Relaxed surfaces of AgSnCuCdSe4 (I-4)

Miller indices refer to the conventional cell with roughly a = 6.0 Å, c = 11.6 Å. A slab's termination, or an adsorbate's site, needn't be the most stable one. Unless it was free, the lattice is the bulk crystal's, which may come from another functional.

A (101) slab (3 Ag, 3 Cd, 3 Cu, 12 Se and 3 Sn atoms), relaxed in r2SCAN with the first 10 atoms held:
24
Lattice="6.0114 0 0 -3.0057 6.5374 0 0 0 29.8407" pbc="T T F"
Se 1.36 5.778 11.964
Ag 3.006 3.774 12.538
Se 1.574 1.671 13.302
Cu 0 6.351 13.873
Se -1.36 4.462 14.507
Sn 0 2.392 15.208
Se 4.437 0.42 15.718
Cd 3.006 4.969 16.542
Se 1.36 3.014 17.302
Ag 3.006 1.01 17.877
Se 1.169 4.315 7.686
Ag 2.988 5.91 8.187
Cu 2.681 3.115 8.968
Se 1.769 0.795 9.147
Sn 0.039 5.167 9.844
Se 4.484 3.186 10.415
Cd 0.05 1.143 11.22
Se -1.449 5.442 18.596
Cu 0.099 3.694 19.278
Se 4.762 1.712 19.726
Sn 3.028 6.134 20.581
Cd 2.653 2.048 21.226
Se 1.358 4.31 21.187
Se 1.448 0.197 22.526

A (101) slab (6 Ag, 6 Cd, 6 Cu, 24 Se and 6 Sn atoms), relaxed in r2SCAN with the first 22 atoms held:
48
Lattice="6.0114 0 0 0 13.0748 0 0 0 30.4151" pbc="T T F"
Se 1.36 5.778 11.964
Se 4.366 12.316 11.964
Ag 3.006 3.774 12.538
Ag 0 10.311 12.538
Se 1.574 1.671 13.302
Se 4.58 8.208 13.302
Cu 0 6.351 13.873
Cu 3.006 12.889 13.873
Se 4.651 4.462 14.507
Se 1.645 10.999 14.507
Sn 0 2.392 15.208
Sn 3.006 8.929 15.208
Se 4.437 0.42 15.718
Se 1.432 6.957 15.718
Cd 3.006 4.969 16.542
Cd 0 11.507 16.542
Se 1.36 3.014 17.302
Se 4.366 9.552 17.302
Ag 3.006 1.01 17.877
Ag 0 7.547 17.877
Se 4.58 5.444 18.641
Se 1.574 11.982 18.641
Se 1.479 4.474 7.841
Se 4.311 10.794 7.843
Ag 0.007 12.514 8.267
Se 4.585 7.135 9.029
Cu 2.756 3.119 9.132
Cu 5.578 9.258 9.129
Se 1.865 0.812 9.168
Sn 0.093 5.204 9.757
Sn 3.003 11.636 9.859
Se 4.592 3.215 10.527
Se 1.456 9.645 10.459
Cd 0.059 1.115 11.127
Cd 3.084 7.598 11.111
Cu 0.11 3.702 19.244
Cu 3.085 10.218 19.242
Se 4.703 1.753 19.791
Se 1.788 8.203 19.779
Sn 5.965 12.677 20.506
Sn 3.034 6.061 20.591
Se 4.652 10.527 21.076
Cd 2.59 2.111 21.229
Se 1.274 4.333 21.246
Cd 5.854 8.052 21.396
Ag 2.856 11.781 22.178
Se 1.152 0.407 22.662
Se 4.245 6.662 22.72

A (213) slab (5 Ag, 5 Cd, 5 Cu, 20 Se and 5 Sn atoms), relaxed in r2SCAN with the first 15 atoms held:
40
Lattice="7.1953 0 0 2.5112 13.2053 0 0 0 25.07" pbc="T T F"
Sn 4.684 7.319 10.694
Se 7.193 11.793 11.007
Cd 8.282 9.371 11.246
Se 0.86 0.521 11.616
Ag 4.684 11.424 11.798
Se 4.622 2.38 12.111
Cu 5.771 0.271 12.35
Se 1.039 4.591 12.458
Sn 2.173 2.323 12.902
Se 4.682 6.797 13.215
Cd 5.771 4.376 13.454
Se 8.056 8.73 13.824
Ag 2.173 6.428 14.006
Se 4.622 10.589 14.319
Cu 5.771 8.481 14.558
Se 5.969 10.952 6.981
Se 2.541 12.534 7.67
Se 3.697 1.564 8.131
Ag 6.67 8.989 8.285
Cu 4.074 10.891 8.37
Sn 7.311 12.526 8.502
Se 7.267 3.677 8.65
Cd 1.172 1.356 8.975
Se 3.456 5.592 9.3
Ag 4.892 3.406 9.583
Se 7.189 7.266 9.992
Cu 1.28 5.039 10.063
Se 3.541 9.614 10.264
Se 8.328 12.819 14.687
Cd 5.783 12.721 15.106
Sn 2.153 10.496 15.203
Se 2.211 1.864 15.481
Ag 6.821 1.744 15.709
Se 5.587 3.919 16.062
Cu 3.28 3.878 16.158
Se 1.936 5.698 16.579
Se 5.869 8.006 16.92
Cd 3.328 7.806 17.172
Se 2.096 10.046 17.634
Sn 6.711 5.679 17.785

A (103) slab (4 Ag, 4 Cd, 4 Cu, 16 Se and 4 Sn atoms), relaxed in r2SCAN with the first 12 atoms held:
32
Lattice="6.0114 0 0 -3.0057 10.7244 0 0 0 26.994" pbc="T T F"
Se 1.574 3.466 11.275
Ag 3.006 5.67 11.659
Se 1.36 7.694 12.158
Cd 3.006 9.769 12.472
Se 4.437 1.178 12.747
Sn 0 3.143 13.286
Se -1.36 5.287 13.708
Cu 0 7.241 14.099
Se -1.432 9.136 14.529
Ag 3.006 0.615 14.913
Se 1.36 2.64 15.412
Cd 3.006 4.714 15.726
Se 2.241 3.971 7.566
Se 1.384 8.154 7.836
Cu 2.51 6.132 8.325
Se 3.899 2.406 8.552
Ag 3.04 9.572 8.994
Cd 0.03 3.895 9.075
Se -1.471 6.103 9.577
Sn 0.021 8.118 9.991
Se -1.186 10.373 10.52
Cu 3.253 1.848 10.728
Se 1.4 6.831 16.028
Sn 3.006 8.775 16.537
Se 4.761 0.294 16.902
Cu 0.154 2.265 17.506
Ag -0.424 6.195 17.839
Se 4.322 3.924 17.903
Cd -0.351 10.644 18.353
Se -1.658 8.382 18.667
Sn 1.868 4.152 18.977
Se 1.24 1.713 19.574

A (123) slab (5 Ag, 5 Cd, 5 Cu, 20 Se and 5 Sn atoms), relaxed in r2SCAN with the first 15 atoms held:
40
Lattice="7.1953 0 0 -2.5112 13.2053 0 0 0 25.3054" pbc="T T F"
Se -0.276 6.234 10.672
Ag 2.173 1.781 11.064
Se 3.307 4.147 11.481
Cu 3.259 12.934 11.616
Se -0.336 1.859 11.934
Sn -0.338 10.882 12.168
Se 0.974 13.087 12.376
Cd 3.259 8.83 12.72
Se 4.408 11.23 12.88
Ag -0.338 6.777 13.272
Se 0.796 9.143 13.689
Cu 3.259 4.725 13.824
Se 4.348 6.855 14.142
Sn -0.338 2.672 14.376
Se 0.974 4.877 14.584
Sn 4.755 0.978 7.208
Se 2.4 5.145 7.491
Se 5.89 3.285 7.849
Cu 1.026 3.342 7.857
Se 2.301 1.412 8.385
Cd -1.498 12.497 8.954
Se 3.15 12.603 9.223
Ag 2.201 10.256 9.433
Se -0.407 10.179 9.653
Sn 2.171 5.831 9.872
Cu -1.459 8.105 10.015
Se 3.414 8.117 10.14
Cd 5.729 3.775 10.405
Se 4.326 2.828 14.895
Cd 3.111 0.317 15.047
Ag 4.114 11.872 15.532
Se 0.695 0.992 15.941
Cu 0.765 9.952 16.038
Sn 4.344 7.974 16.505
Ag 4.724 4.402 16.743
Cd 0.461 6.29 16.712
Se -1.526 10.111 16.749
Se 1.808 11.95 16.652
Se 1.952 8.282 17.387
Se 5.464 6.287 18.141
